Relaxed surfaces of Te3Sb2Bi2 (R-3m)

Miller indices refer to the conventional cell with roughly a = 4.4 Å, c = 42.8 Å. A slab's termination, or an adsorbate's site, needn't be the most stable one. Unless it was free, the lattice is the bulk crystal's, which may come from another functional.

A (10-17) slab (8 Bi, 8 Sb and 12 Te atoms), relaxed in r2SCAN+D4:
28
Lattice="4.378 0 0 -2.189 16.8196 0 0 0 24.466" pbc="T T F"
Te 2.184 3.956 7.089
Bi -0.003 5.924 7.318
Te 2.185 8.631 7.348
Bi -0.003 11.01 7.398
Te 2.188 13.132 7.559
Sb -0.001 1.17 7.888
Sb -0.003 16.063 7.855
Te -0.004 6.175 10.286
Bi 2.187 8.324 10.274
Te -0.003 10.77 10.467
Bi 2.186 13.171 10.597
Sb -0.001 1.478 10.72
Te -0.001 15.348 10.672
Sb 2.189 3.39 10.782
Sb 2.189 3.459 13.684
Sb 0.001 5.371 13.746
Te 2.19 8.32 13.794
Bi 0.003 10.497 13.869
Te 2.192 12.898 13.999
Te 0.004 0.674 14.18
Bi 0.002 15.344 14.192
Sb 0.001 5.679 16.578
Sb 2.192 7.605 16.611
Te 0.001 10.536 16.907
Bi 0.003 0.925 17.148
Bi 2.192 12.658 17.068
Te 0.004 15.037 17.118
Te 2.194 2.893 17.377

A (0001) slab (2 Bi, 2 Sb and 3 Te atoms), relaxed in r2SCAN+D4 with the first 3 atoms held:
7
Lattice="4.378 0 0 -2.189 3.7915 0 0 0 26.1308" pbc="T T F"
Te 2.189 1.264 11.358
Bi 0 0 13.083
Te 0 2.528 15.129
Sb 0 0 7.259
Sb 0 2.528 8.76
Bi 2.189 1.264 17.195
Te 0 0 18.906

A (1 1 -2 12) slab (12 Bi, 12 Sb and 18 Te atoms), relaxed in r2SCAN+D4:
42
Lattice="7.5829 0 0 2.5276 16.772 0 0 0 25.3928" pbc="T T F"
Bi 5.027 9.736 7.531
Te 4.901 2.309 7.887
Te 6.122 7.065 7.914
Sb 6.388 13.865 7.851
Te 7.521 11.135 8.083
Sb 8.701 15.321 8.572
Bi 7.33 3.57 8.91
Bi 8.715 8.303 9.15
Sb 2.518 13.053 9.555
Te 1.159 1.071 9.659
Te 2.477 5.491 9.92
Te 3.727 9.797 10.179
Sb 5.033 14.267 10.358
Bi 3.679 2.473 10.488
Bi 5.008 7.107 10.932
Sb 6.318 11.886 11.4
Te 6.327 4.206 11.608
Te 7.545 16.613 11.556
Te 7.602 8.58 11.834
Sb 8.828 13.191 12.149
Bi 7.44 1.314 12.63
Bi 1.406 5.946 12.763
Sb 2.547 10.84 13.244
Te 3.773 15.452 13.559
Te 2.519 3.054 13.785
Te 3.829 7.419 13.837
Sb 5.056 12.146 13.993
Bi 3.839 0.153 14.461
Bi 5.168 4.787 14.905
Sb 6.341 9.765 15.035
Te 7.647 14.235 15.214
Te 6.369 1.768 15.472
Te 7.688 6.189 15.733
Sb 8.856 10.979 15.838
Bi 2.66 15.729 16.243
Bi 1.517 3.69 16.483
Sb 2.673 8.711 16.821
Te 3.854 12.897 17.309
Te 2.725 0.195 17.479
Te 3.946 4.951 17.506
Sb 4.986 10.167 17.542
Bi 6.347 14.296 17.862

A (10-14) slab (16 Bi, 16 Sb and 24 Te atoms), relaxed in r2SCAN+D4:
56
Lattice="8.756 0 0 0 15.172 0 0 0 28.7592" pbc="T T F"
Te 0 14.955 7.113
Bi 2.069 1.957 7.666
Bi 6.687 1.957 7.666
Te 0 3.988 7.975
Te 4.378 4.129 8.326
Sb 2.169 6.955 9.238
Sb 6.587 6.955 9.238
Te 2.194 11.772 9.419
Te 6.562 11.772 9.419
Sb 4.378 8.773 9.689
Sb 0 8.851 9.683
Bi 0 13.725 9.888
Bi 4.378 13.613 10.05
Te 2.169 1.171 10.629
Te 6.587 1.171 10.629
Bi 4.378 3.475 11.134
Bi 0 3.445 11.249
Te 2.186 5.622 11.824
Te 6.57 5.622 11.824
Sb 0 8.537 12.509
Sb 4.378 8.491 12.55
Sb 2.201 10.385 12.961
Sb 6.555 10.385 12.961
Te 4.378 13.318 13.036
Te 0 13.363 13.141
Bi 2.162 0.176 13.662
Bi 6.594 0.176 13.662
Te 0 2.556 14.152
Te 4.378 2.497 14.607
Bi 2.216 4.877 15.097
Bi 6.54 4.877 15.097
Te 4.378 6.862 15.618
Te 0 6.908 15.724
Sb 2.177 9.84 15.799
Sb 6.579 9.84 15.799
Sb 0 11.734 16.209
Sb 4.378 11.689 16.25
Te 2.192 14.603 16.935
Te 6.564 14.603 16.935
Bi 4.378 1.608 17.51
Bi 0 1.578 17.625
Te 2.209 3.882 18.13
Te 6.547 3.882 18.13
Bi 0 6.612 18.709
Bi 4.378 6.5 18.871
Sb 4.378 11.375 19.076
Sb 0 11.452 19.07
Te 2.184 8.453 19.34
Te 6.572 8.453 19.34
Sb 2.209 13.27 19.521
Sb 6.547 13.27 19.521
Te 0 0.924 20.433
Te 4.378 1.065 20.785
Bi 2.309 3.096 21.093
Bi 6.447 3.096 21.093
Te 4.378 5.27 21.647

A (21-37) slab (16 Bi, 16 Sb and 24 Te atoms), relaxed in r2SCAN+D4:
56
Lattice="11.5831 0 0 -5.7916 14.6906 0 0 0 24.3717" pbc="T T F"
Te 5.733 9.455 7.093
Te 10.035 2.369 7.25
Bi 7.525 0.835 7.326
Te -0.728 13.181 7.326
Bi -3.545 11.26 7.433
Sb 3.16 6.851 7.641
Sb 0.926 5.07 7.678
Te 1.669 9.403 8.438
Bi 3.471 0.687 8.624
Bi 4.016 11.165 8.639
Te 5.807 2.702 8.711
Te -4.961 13.491 8.668
Sb 8.354 5.262 8.985
Sb -0.846 6.919 8.951
Bi 0.067 11.826 9.826
Bi 10.767 1.669 9.946
Te 1.727 3.29 9.911
Te -2.498 10.165 9.991
Te 2.48 14.113 9.953
Sb 4.162 5.919 10.136
Sb 6.696 7.364 10.145
Te 9.028 3.722 11.367
Te 4.926 10.468 11.408
Te -1.648 14.373 11.381
Bi 6.691 1.639 11.53
Bi -4.204 12.267 11.483
Sb 0.062 6.223 11.568
Sb 2.505 7.824 11.568
Sb 7.424 6.54 12.804
Sb -1.717 8.142 12.804
Bi 3.237 12.725 12.842
Bi 2.549 2.097 12.889
Te 5.003 3.897 12.964
Te 0.9 10.642 13.004
Te 5.785 14.682 12.991
Sb 3.233 7.001 14.226
Sb 5.767 8.445 14.236
Te 7.449 0.251 14.418
Te 0.843 4.199 14.381
Bi -0.838 12.696 14.426
Bi 9.862 2.539 14.546
Te -3.382 11.075 14.461
Sb -0.808 7.445 15.42
Sb 1.574 9.103 15.387
Te 3.306 0.873 15.703
Bi 5.912 3.2 15.733
Te 4.122 11.663 15.661
Bi -5.126 13.677 15.748
Te 8.259 4.962 15.933
Sb 6.769 7.514 16.73
Sb -2.58 9.294 16.694
Bi 1.891 3.105 16.939
Te 10.657 1.184 17.045
Bi 2.403 13.529 17.046
Te -0.107 11.995 17.122
Te 4.196 4.91 17.279

A (20-25) slab (12 Bi, 12 Sb and 18 Te atoms), relaxed in r2SCAN+D4 with the first 16 atoms held:
42
Lattice="4.378 0 0 -2.189 29.2996 0 0 0 25.3704" pbc="T T F"
Te 0 19.286 10.736
Te 2.189 0.818 10.932
Te 2.189 11.649 11.129
Sb 2.189 22.131 11.402
Bi 0 3.088 11.725
Bi 0 13.606 11.991
Sb 0 23.862 12.314
Te 2.189 5.046 12.587
Te 2.189 15.876 12.783
Te 2.189 26.707 12.98
Sb 0 7.89 13.253
Bi 0 18.147 13.576
Bi 0 28.664 13.842
Sb 2.189 9.622 14.165
Te 2.189 20.104 14.438
Te 0 1.635 14.634
Te 2.189 29.141 7.159
Te -0.001 10.718 7.353
Bi 2.19 1.868 8.088
Bi 2.187 12.441 8.249
Sb 0 20.787 8.251
Sb 2.188 22.695 8.631
Te 0 4.004 8.936
Te 0.001 25.701 9.029
Te 0 14.986 9.332
Bi 2.19 27.603 9.638
Sb 2.19 6.652 9.942
Bi 2.189 17.17 9.912
Sb 0 8.477 10.476
Te 0.003 12.412 15.125
Sb 0 23.289 15.1
Sb 2.189 25.196 15.491
Bi 2.19 4.138 15.569
Bi 2.19 14.58 15.722
Te 0.001 5.967 16.276
Te 0 16.777 16.282
Sb 2.187 9.01 16.93
Te 0 28.001 17.054
Bi 2.19 19.274 17.316
Bi -0.001 0.603 17.482
Sb -0.002 10.864 17.51
Te 0.001 20.984 18.246

A (20-25) slab (12 Bi, 12 Sb and 18 Te atoms), relaxed in r2SCAN+D4 with the first 16 atoms held:
42
Lattice="4.378 0 0 -2.189 29.2996 0 0 0 25.3704" pbc="T T F"
Te 0 19.286 10.736
Te 2.189 0.818 10.932
Te 2.189 11.649 11.129
Sb 2.189 22.131 11.402
Bi 0 3.088 11.725
Bi 0 13.606 11.991
Sb 0 23.862 12.314
Te 2.189 5.046 12.587
Te 2.189 15.876 12.783
Te 2.189 26.707 12.98
Sb 0 7.89 13.253
Bi 0 18.147 13.576
Bi 0 28.664 13.842
Sb 2.189 9.622 14.165
Te 2.189 20.104 14.438
Te 0 1.635 14.634
Te 2.189 29.13 7.165
Te 0 10.718 7.352
Bi 2.189 1.859 8.083
Bi 2.189 12.441 8.248
Sb 0 20.785 8.249
Sb 2.189 22.692 8.63
Te 0 3.99 8.938
Te 0 25.703 9.04
Te 0 14.987 9.33
Bi 2.189 27.605 9.65
Bi 2.189 17.169 9.913
Sb 2.189 6.634 9.954
Sb 0 8.469 10.484
Te 0.001 12.415 15.126
Sb 0 23.296 15.103
Sb 2.189 25.202 15.495
Bi 2.189 4.109 15.614
Bi 2.189 14.58 15.723
Te 0 5.924 16.341
Te 0 16.778 16.283
Sb 2.189 9.01 16.928
Te 0 28.085 17.102
Bi 2.189 19.273 17.318
Bi 0 0.711 17.486
Sb 0 10.865 17.512
Te 0 20.982 18.251

A (2 1 -3 10) slab (32 Bi, 32 Sb and 48 Te atoms), relaxed in r2SCAN+D4:
112
Lattice="15.172 0 0 -2.5266 23.028 0 0 0 25.3341" pbc="T T F"
Te 12.46 22.858 7.252
Te 10.784 4.55 7.359
Te 9.541 15.995 7.433
Bi 12.877 2.38 7.529
Bi 11.466 13.891 7.712
Sb 8.213 7.096 8.249
Te 2.876 11.035 8.226
Sb 6.654 18.354 8.192
Te 1.59 22.467 8.155
Sb 4.659 20.391 8.329
Bi 2.059 1.561 8.382
Sb 6.042 8.934 8.365
Bi 1.013 13.34 8.522
Te -0.202 4.113 8.593
Te 10.595 8.757 8.633
Te -1.512 15.663 8.639
Bi 12.477 6.421 8.728
Te 9.09 20.073 8.751
Bi 11.172 17.973 8.88
Te 4.286 3.799 9.374
Sb 7.693 10.988 9.406
Te 2.949 15.349 9.374
Sb 6.385 22.366 9.467
Sb 5.755 13.118 9.584
Sb 6.979 1.507 9.703
Bi 2.485 6.088 9.664
Bi 11.455 21.981 9.834
Bi 0.976 17.555 9.982
Bi 12.815 10.607 10.147
Te 12.046 1.346 10.186
Te -0.122 8.348 10.152
Te -1.412 19.805 10.199
Te 10.745 12.877 10.372
Sb 9.031 3.405 10.593
Sb 7.774 14.937 10.629
Sb 7.363 5.797 10.682
Te 4.494 7.973 10.833
Sb 6.056 17.281 10.758
Te 3.2 19.455 10.787
Bi 2.376 10.217 10.927
Bi 1.072 21.675 10.865
Te 1.265 0.94 11.191
Te -0.007 12.496 11.158
Bi 14.112 3.233 11.43
Te 11.999 5.473 11.543
Bi 12.767 14.835 11.491
Te 10.706 17.02 11.68
Sb 9.172 7.652 11.992
Sb 7.898 19.15 12.004
Sb 7.339 9.929 12.063
Sb 6.049 21.407 12.139
Te 5.749 0.639 12.159
Te 4.539 12.199 12.161
Bi 3.611 2.829 12.278
Te 1.293 5.174 12.476
Bi 2.396 14.385 12.538
Bi 14.039 7.394 12.796
Te -0.03 16.606 12.858
Bi 12.824 18.95 13.056
Sb 10.386 0.372 13.195
Te 11.897 9.58 13.173
Te 10.686 21.14 13.175
Sb 8.537 2.629 13.331
Sb 9.096 11.85 13.271
Sb 7.263 14.127 13.342
Te 5.73 4.759 13.654
Bi 3.668 6.944 13.843
Te 4.436 16.306 13.791
Bi 2.323 18.546 13.904
Te -0.001 20.839 14.143
Te 1.27 9.283 14.176
Bi -1.113 11.563 14.407
Bi 0.191 0.104 14.469
Te 13.235 2.324 14.547
Te 11.941 13.807 14.501
Sb 10.379 4.498 14.577
Sb 8.661 6.842 14.705
Sb 9.073 15.982 14.652
Sb 7.404 18.375 14.741
Te 5.69 8.902 14.962
Te 2.675 1.974 15.135
Te 4.389 20.433 15.148
Bi 3.62 11.172 15.187
Te 1.385 13.432 15.182
Bi 0.287 4.225 15.352
Bi 2.454 22.826 15.5
Sb 9.456 20.272 15.632
Bi -1.221 15.692 15.67
Sb 10.681 8.661 15.75
Sb 8.742 10.792 15.928
Sb 7.524 22.441 15.867
Te 13.486 6.431 15.961
Te 12.15 17.98 15.96
Bi 5.263 3.807 16.454
Te 7.345 1.706 16.583
Bi 3.958 15.359 16.606
Te 2.776 6.116 16.695
Te 5.84 13.022 16.701
Te 1.466 17.667 16.741
Bi 0.25 8.439 16.812
Sb 11.777 1.388 17.005
Sb 10.393 12.845 16.97
Bi -0.795 20.218 16.952
Sb 9.782 3.425 17.142
Te 13.559 10.745 17.108
Sb 8.222 14.683 17.085
Te 12.319 22.34 17.179
Bi 4.969 7.888 17.622
Bi 3.558 19.4 17.805
Te 6.895 5.785 17.901
Te 5.651 17.229 17.975
Te 1.449 21.949 18.082

A (1 0 -1 28) slab (16 Bi, 16 Sb and 24 Te atoms), relaxed in r2SCAN+D4 with the first 28 atoms held:
56
Lattice="4.378 0 0 0 38.169 0 0 0 29.5052" pbc="T T F"
Te 0 37.43 12.328
Sb 0 26.509 12.366
Bi 0 4.594 12.623
Te 0 10.048 12.621
Bi 0 15.502 12.619
Te 0 20.835 12.914
Sb 0 31.756 12.876
Te 2.189 2.776 13.749
Sb 2.189 30.024 13.787
Bi 2.189 8.11 14.044
Te 2.189 13.563 14.042
Bi 2.189 19.017 14.04
Te 2.189 24.35 14.335
Sb 2.189 35.271 14.297
Te 0 6.291 15.17
Sb 0 33.539 15.208
Bi 0 11.625 15.465
Te 0 17.078 15.463
Bi 0 22.532 15.461
Sb 0 0.617 15.718
Te 0 27.865 15.756
Te 2.189 9.806 16.591
Sb 2.189 37.055 16.629
Bi 2.189 15.14 16.886
Te 2.189 20.593 16.884
Bi 2.189 26.047 16.882
Sb 2.189 4.132 17.139
Te 2.189 31.381 17.177
Te 0 6.769 7.287
Bi 2.189 4.97 8.629
Te 2.189 10.389 8.584
Bi 0 8.556 9.627
Te 0 3.057 9.83
Te 0 13.812 10.078
Sb 0 24.646 10.218
Te 2.189 6.572 11.127
Bi 2.189 11.995 11.172
Sb 2.189 23.129 11.347
Bi 2.189 0.987 11.383
Te 2.189 17.305 11.498
Sb 2.189 28.23 11.465
Te 0 13.327 18.008
Sb 0 2.398 18.052
Bi 0 29.657 18.127
Bi 0 18.646 18.33
Te 0 24.108 18.373
Sb 0 7.377 18.452
Te 2.189 16.817 19.427
Sb 2.189 5.769 19.5
Sb 2.189 10.873 19.558
Te 2.189 27.578 19.672
Bi 2.189 22.114 19.866
Sb 0 9.306 20.571
Te 0 20.27 20.904
Bi 0 25.712 20.918
Te 2.189 23.882 22.217

A (12-35) slab (16 Bi, 16 Sb and 24 Te atoms), relaxed in r2SCAN+D4 with the first 24 atoms held:
56
Lattice="11.5831 0 0 -0.8274 14.503 0 0 0 27.4811" pbc="T T F"
Te 0 9.288 11.47
Te 9.101 13.087 11.62
Te 7.446 2.383 11.77
Sb 4.964 6.533 11.979
Bi 2.482 10.912 12.226
Bi 0.827 0.524 12.428
Sb 9.928 4.902 12.675
Te 7.446 9.052 12.884
Te 4.964 12.851 13.034
Te 3.309 2.147 13.184
Sb 0.827 6.297 13.392
Bi 9.928 10.676 13.639
Bi 8.274 0.288 13.842
Sb 5.792 4.666 14.089
Te 3.309 8.816 14.297
Te 0.827 12.615 14.447
Te 10.756 1.911 14.597
Sb 8.274 6.061 14.806
Bi 5.792 10.44 15.053
Bi 4.137 0.052 15.255
Sb 1.655 4.43 15.502
Te 10.756 8.58 15.711
Te 8.274 12.379 15.861
Te 6.619 1.675 16.011
Te 0.727 10.08 7.137
Bi 3.051 11.569 8.102
Te 8.193 9.768 8.488
Te 5.826 13.559 8.78
Sb 10.802 5.169 8.884
Bi 10.639 11.12 9.253
Sb 1.385 6.885 9.425
Bi 9.129 1.072 9.741
Te 4.115 9.55 9.972
Te 1.656 13.281 10.027
Sb 6.577 4.967 10.145
Te 0.027 2.676 10.207
Bi 6.669 11.199 10.542
Sb 8.912 6.556 10.597
Bi 5.044 0.414 10.897
Sb 2.493 5.121 11.35
Sb 4.126 5.842 16.131
Bi 1.575 10.549 16.584
Sb 9.29 4.407 16.884
Bi 10.706 14.267 16.939
Sb 0.042 5.996 17.336
Te 6.592 8.287 17.274
Te 2.504 1.413 17.509
Te 4.135 12.185 17.454
Bi 9.073 9.891 17.74
Sb 5.234 4.078 18.056
Bi 6.735 14.346 18.228
Sb 7.4 5.794 18.597
Te -0.034 11.907 18.701
Te 10.009 1.195 18.993
Bi 2.741 13.898 19.379
Te 5.892 0.883 20.344

A (11-29) slab (24 Bi, 24 Sb and 36 Te atoms), relaxed in r2SCAN+D4:
84
Lattice="15.1659 0 0 -1.2638 15.7404 0 0 0 26.3963" pbc="T T F"
Te 14.969 0.39 7.178
Te 4.822 11.715 7.459
Te 12.357 11.909 7.465
Bi 9.868 2.674 8.144
Bi 2.363 2.088 8.183
Sb 3.855 6.492 8.207
Bi 7.321 12.998 8.213
Bi -0.525 13.512 8.23
Sb 11.453 6.507 8.337
Te 4.931 3.804 8.642
Te 12.467 3.779 8.59
Sb 6.095 8.144 8.998
Sb 13.627 8.231 9.081
Te 2.436 15.323 9.083
Te 9.968 15.12 9.165
Te 1.183 10.663 9.408
Te 8.679 10.787 9.477
Bi 13.843 1.061 9.928
Bi 6.344 1.238 10.037
Sb 7.542 5.837 10.011
Sb -0.064 5.891 9.999
Bi 3.758 11.939 10.137
Bi 11.162 12.389 10.091
Sb 2.503 7.1 10.65
Sb 10.057 7.122 10.742
Te 1.155 2.662 10.77
Te 8.959 2.573 10.872
Te 6.283 14.021 10.998
Te 13.847 14.104 11.041
Te 5.107 9.521 11.392
Te 12.616 9.632 11.417
Sb 3.795 4.79 11.845
Bi 2.673 0.056 11.872
Bi 8.982 15.675 11.867
Sb 11.372 4.889 12.006
Bi 0.048 11.072 12.081
Bi 7.458 11.424 12.388
Sb 6.26 6.218 12.551
Sb 13.888 6.269 12.581
Te 5.219 1.536 12.683
Te 12.657 1.523 12.831
Te 2.477 13.141 13.101
Te 10.161 12.86 13.295
Te 1.245 8.738 13.566
Te 8.683 8.725 13.714
Sb 0.014 3.992 13.816
Sb 7.642 4.043 13.845
Bi 5.18 14.577 14.008
Bi 12.59 14.929 14.315
Sb 2.53 5.371 14.39
Bi 11.229 10.205 14.525
Bi 3.656 10.326 14.53
Sb 10.107 5.471 14.551
Te 1.286 0.628 14.979
Te 8.795 0.74 15.004
Te 13.958 11.898 15.356
Te 6.356 11.981 15.399
Te 4.943 7.688 15.524
Te 12.747 7.599 15.626
Sb 3.845 3.139 15.654
Sb 11.399 3.161 15.746
Bi 1.476 13.612 16.305
Bi 8.881 14.062 16.259
Sb 6.36 4.424 16.385
Sb 13.966 4.37 16.397
Bi 7.558 9.023 16.359
Bi 0.059 9.2 16.469
Te 3.959 15.214 16.919
Te 11.455 15.338 16.989
Te 2.67 10.881 17.231
Sb 0.275 2.03 17.316
Te 10.202 10.678 17.314
Sb 7.807 2.116 17.398
Te 1.435 6.482 17.806
Te 8.971 6.457 17.754
Sb 2.449 3.754 18.06
Sb 10.047 3.769 18.19
Bi 11.54 8.173 18.213
Bi 13.164 12.489 18.166
Bi 5.317 13.003 18.183
Bi 4.034 7.586 18.252
Te 0.281 14.092 18.931
Te 7.816 14.286 18.938
Te 14.099 9.87 19.219

A (11-29) slab (36 Bi, 36 Sb and 54 Te atoms), relaxed in r2SCAN+D4:
126
Lattice="15.1659 0 0 -1.2638 15.7404 0 0 0 32.3645" pbc="T T F"
Te 15.108 0.261 7.109
Te 12.484 11.836 7.365
Te 4.824 11.504 7.496
Bi 2.371 1.825 8.133
Bi 9.729 2.794 8.135
Bi 7.294 12.875 8.083
Bi -0.374 13.378 8.213
Sb 3.943 6.337 8.408
Sb 11.458 6.378 8.436
Te 12.437 3.64 8.534
Te 5.088 3.666 8.555
Sb 6.169 8.039 9.02
Te 2.564 15.19 8.977
Te 9.983 15.155 8.962
Sb 13.659 8.127 9.122
Te 8.754 10.725 9.331
Te 1.192 10.589 9.497
Bi 13.781 0.975 9.841
Bi 11.16 12.455 9.876
Bi 6.295 1.304 10.038
Sb -0.065 5.842 10.143
Sb 7.549 5.801 10.195
Bi 3.783 11.848 10.18
Te 1.222 2.506 10.752
Sb 2.498 7.076 10.766
Sb 10.067 7.111 10.828
Te 8.904 2.643 10.907
Te 6.316 13.957 10.885
Te 13.887 13.997 10.976
Te 5.147 9.425 11.448
Te 12.601 9.631 11.382
Bi 8.919 15.721 11.798
Bi 1.352 15.725 11.871
Sb 3.783 4.839 12.085
Sb 11.364 4.883 12.123
Bi -0.004 11.083 12.175
Bi 7.565 11.274 12.282
Te 5.121 1.598 12.7
Te 12.645 1.58 12.679
Sb 13.886 6.25 12.726
Sb 6.259 6.259 12.761
Te 2.497 13.024 13.119
Te 10.143 12.99 13.116
Te 8.793 8.784 13.625
Te 1.202 8.698 13.666
Bi 5.2 14.773 13.833
Sb 0.005 3.967 13.948
Sb 7.591 4.015 14.015
Bi 12.644 14.942 14.032
Bi 3.747 10.179 14.409
Bi 11.285 10.283 14.368
Te 8.904 0.633 14.642
Te 1.345 0.659 14.647
Sb 2.501 5.359 14.617
Sb 10.092 5.396 14.667
Te 6.302 12.101 15.146
Te 13.879 12.116 15.22
Te 4.968 7.814 15.729
Te 12.592 7.776 15.666
Sb 3.815 3.072 15.813
Sb 11.377 3.084 15.855
Bi 1.327 13.913 15.913
Bi 8.892 13.933 15.926
Bi -0.045 9.328 16.438
Sb 13.899 4.437 16.51
Bi 7.519 9.348 16.452
Sb 6.295 4.449 16.551
Te 3.879 15.448 16.636
Te 11.421 15.485 16.698
Te 10.134 11.145 17.144
Te 2.545 11.161 17.219
Sb 0.019 2.125 17.698
Sb 7.61 2.162 17.747
Te 1.207 6.888 17.723
Te 8.766 6.862 17.717
Bi 12.728 12.979 17.997
Bi 5.1 13.082 17.956
Sb 2.52 3.506 18.35
Bi 11.368 8.319 18.333
Sb 10.106 3.554 18.416
Bi 3.647 8.488 18.531
Te 0.054 14.477 18.74
Te 7.645 14.563 18.699
Te 6.35 10.237 19.246
Te 13.87 10.272 19.249
Sb 3.851 1.262 19.603
Sb 11.39 1.271 19.639
Te 4.99 5.923 19.664
Te 12.631 5.941 19.685
Bi 1.282 11.987 20.083
Sb 13.912 2.638 20.242
Bi 8.851 12.179 20.189
Sb 6.327 2.681 20.279
Bi 7.495 7.537 20.493
Bi -0.072 7.54 20.566
Te 3.7 13.836 20.916
Te 11.412 13.63 20.983
Te 10.126 9.264 21.389
Sb 0.043 0.41 21.536
Te 1.207 4.878 21.457
Te 2.53 9.304 21.479
Sb 7.613 0.445 21.599
Te 8.889 5.015 21.612
Sb 2.562 1.72 22.169
Sb 10.175 1.679 22.222
Bi 5.064 11.414 22.185
Bi 3.816 6.217 22.327
Bi 11.495 6.546 22.523
Bi 12.852 10.806 22.488
Te 7.655 12.672 22.868
Te 0.093 12.537 23.034
Sb 10.354 15.134 23.243
Sb 2.678 15.222 23.344
Te 6.283 8.071 23.387
Te 14.029 8.107 23.402
Te 5.023 3.855 23.809
Te 12.839 3.881 23.831
Sb 13.818 1.143 23.929
Sb 6.167 1.184 23.957
Bi 0.381 4.727 24.23
Bi 7.739 5.696 24.232
Bi 9.221 9.883 24.151
Bi 1.553 10.386 24.282
Te 4.022 11.757 24.868
Te 11.529 11.425 24.999
Te 10.168 7.26 25.256

A (11-29) slab (36 Bi, 36 Sb and 54 Te atoms), relaxed in r2SCAN+D4:
126
Lattice="15.1659 0 0 -1.2638 15.7404 0 0 0 32.3645" pbc="T T F"
Te 15.091 0.231 7.112
Te 12.459 11.812 7.388
Te 4.823 11.53 7.516
Bi 2.345 1.83 8.124
Bi 9.796 2.735 8.172
Bi -0.393 13.358 8.215
Bi 7.26 12.906 8.252
Sb 3.915 6.347 8.393
Sb 11.404 6.464 8.396
Te 5.045 3.669 8.579
Te 12.45 3.708 8.628
Sb 6.165 8.014 8.978
Te 2.543 15.198 8.965
Te 9.955 15.164 8.962
Sb 13.646 8.13 9.088
Te 8.747 10.698 9.418
Te 1.177 10.539 9.493
Bi 13.758 1.015 9.816
Bi 11.16 12.45 9.909
Bi 6.25 1.298 10.058
Sb -0.082 5.845 10.132
Sb 7.545 5.787 10.166
Bi 3.742 11.811 10.191
Te 1.189 2.503 10.745
Sb 2.481 7.079 10.763
Sb 10.053 7.11 10.819
Te 8.881 2.629 10.919
Te 6.278 13.957 10.933
Te 13.887 13.962 10.991
Te 5.136 9.402 11.445
Te 12.581 9.616 11.383
Bi 8.915 15.719 11.809
Bi 1.317 15.714 11.86
Sb 3.768 4.835 12.073
Sb 11.359 4.871 12.104
Bi -0.043 11.107 12.156
Bi 7.554 11.255 12.338
Te 5.075 1.61 12.712
Te 12.635 1.582 12.67
Sb 6.259 6.235 12.731
Sb 13.875 6.243 12.715
Te 2.5 13.014 13.111
Te 10.122 12.976 13.125
Te 1.208 8.703 13.655
Te 8.791 8.77 13.656
Sb 0 3.964 13.948
Bi 5.153 14.817 13.948
Sb 7.591 4.002 14.007
Bi 12.636 14.937 14.026
Bi 3.742 10.19 14.329
Bi 11.308 10.277 14.353
Te 1.326 0.647 14.638
Sb 2.496 5.358 14.614
Te 8.89 0.639 14.662
Sb 10.092 5.384 14.652
Te 6.293 12.106 15.161
Te 13.874 12.107 15.207
Te 4.995 7.806 15.689
Te 12.598 7.775 15.668
Sb 3.813 3.075 15.819
Sb 11.379 3.08 15.856
Bi 1.308 13.892 15.909
Bi 8.88 13.924 15.951
Bi -0.033 9.337 16.414
Sb 6.298 4.446 16.545
Sb 13.897 4.441 16.508
Bi 7.539 9.369 16.455
Te 3.851 15.455 16.676
Te 11.414 15.486 16.696
Te 2.554 11.155 17.204
Te 10.139 11.154 17.157
Sb 0.018 2.137 17.712
Te 1.221 6.882 17.703
Te 8.784 6.874 17.726
Sb 7.614 2.163 17.75
Bi 12.704 12.984 18.011
Bi 5.105 13.072 18.036
Bi 11.376 8.324 18.339
Sb 2.52 3.519 18.357
Sb 10.111 3.556 18.416
Bi 3.693 8.444 18.416
Te 0.055 14.491 18.708
Te 7.638 14.558 18.71
Te 13.89 10.285 19.239
Te 6.347 10.247 19.253
Sb 3.852 1.286 19.634
Sb 11.402 1.278 19.65
Te 5.036 5.911 19.652
Te 12.641 5.939 19.695
Bi 1.293 12.007 20.027
Bi 8.89 12.154 20.208
Sb 13.917 2.65 20.26
Sb 6.343 2.686 20.291
Bi 7.529 7.548 20.505
Bi -0.068 7.543 20.556
Te 3.711 13.86 20.919
Te 11.431 13.645 20.982
Te 1.23 4.892 21.445
Te 2.569 9.305 21.432
Te 10.125 9.3 21.373
Sb 0.057 0.411 21.546
Sb 7.629 0.442 21.602
Te 8.921 5.018 21.62
Sb 2.565 1.734 22.199
Sb 10.193 1.676 22.233
Bi 5.105 11.451 22.174
Bi 3.861 6.223 22.306
Bi 11.519 6.506 22.549
Bi 12.853 10.811 22.456
Te 0.099 12.564 22.947
Te 7.67 12.722 22.872
Sb 10.367 15.131 23.277
Te 6.304 8.064 23.399
Te 14.057 8.097 23.402
Sb 2.682 15.248 23.386
Te 12.827 3.813 23.737
Te 5.066 3.852 23.785
Sb 13.872 1.057 23.968
Sb 6.195 1.173 23.971
Bi 9.24 9.903 24.149
Bi 1.586 10.355 24.112
Bi 0.315 4.786 24.192
Bi 7.766 5.691 24.241
Te 4.024 11.731 24.849
Te 11.554 11.449 24.977
Te 10.185 7.29 25.252
